Computed properties of YLuCd2P2O2 (P2/m)

YLuCd2P2O2 was derived from LuZnPO (R-3m; itself a constructed crystal) by replacing 50% of the Lu by Y in an ordered pattern, then replacing Zn by Cd.

We optimised the atoms and lattice with plane-wave r2SCAN in VASP, keeping the symmetry. We then ran the hybrid HSE06 (VASP) on the result. For comparison we relaxed it with PBEsol (VASP).

Computing times, on virtual CPUs of a shared Intel Xeon server
Method | k-points | One run
r2SCAN (VASP) | 6×4×3 | 6.1 min on 16 CPUs
PBEsol (VASP) | 6×4×3 | 2.9 min on 8 CPUs
TPSS (VASP) | 6×4×3 | 22 min on 16 CPUs
HSE06 (VASP) | 4×2×2 | 22 min on 16 CPUs
One run is the wall time to compute the 16-atom cell from scratch, at fixed geometry with those k-points, plus any analysis of its bands, orbitals and charges, which differs between methods.

The formation energy's elemental references include orthorhombic P. Optical values are for the mean permittivity over polarisations, from direct transitions, broadened by 0.1 eV or more, and lack excitons, local fields and phonons. They have a k-mesh of their own (8×6×4), which can leave them a few per cent off. For HSE06 they come from the transitions of r2SCAN, all moved by the difference between the direct gaps, which can jump by a few tenths of an eV where that gap changes its k-point or its bands. The onset of absorption is not the band gap. In tests on known crystals, it was typically 23% too low in PBEsol and 8% too low in r2SCAN, but 9% too high with the hybrid HSE06. In tests on transparent crystals, the index at 589 nm was typically 11% too high in PBEsol and 6% too high in r2SCAN, and 3 or 4% off with the hybrid HSE06.

The crystal is monoclinic, P2/m (No. 10), with a = 6.955 Å, b = 4.015 Å, c = 10.623 Å, β = 102.6°. Its sites are O 2m (0.198, 0, 0.5799), 2n (0.311, 1/2, 0.4204); P 2n (0.106, 1/2, 0.8115), 2m (0.399, 0, 0.1884); Cd 2m (0.698, 0, 0.0909), 2n (0.197, 1/2, 0.0954); Y 2m (0.124, 0, 0.3687); Lu 2n (0.622, 1/2, 0.3713).

Property | r2SCAN | HSE06 | PBEsol
Band gap (eV) | 1.02 | 1.41 | 0.59
Formation energy (eV/atom) | −1.903 | n/a | −1.737
Volume per atom (Å³) | 18.09 | n/a | 17.59
Onset of strong absorption (10 per μm), in eV | 2.88 | 3.23 | 2.48
Reflectance at 589 nm (%) | 28.2 | 25.7 | 33.6
Refractive index at 589 nm | 3.26 | 3.05 | 3.75

In r2SCAN the gap is indirect; the valence edge is mainly P p.

At 0 K, the machine-learned potential MACE-MPA-0+D3(BJ) finds no imaginary vibration in a supercell of 64 atoms.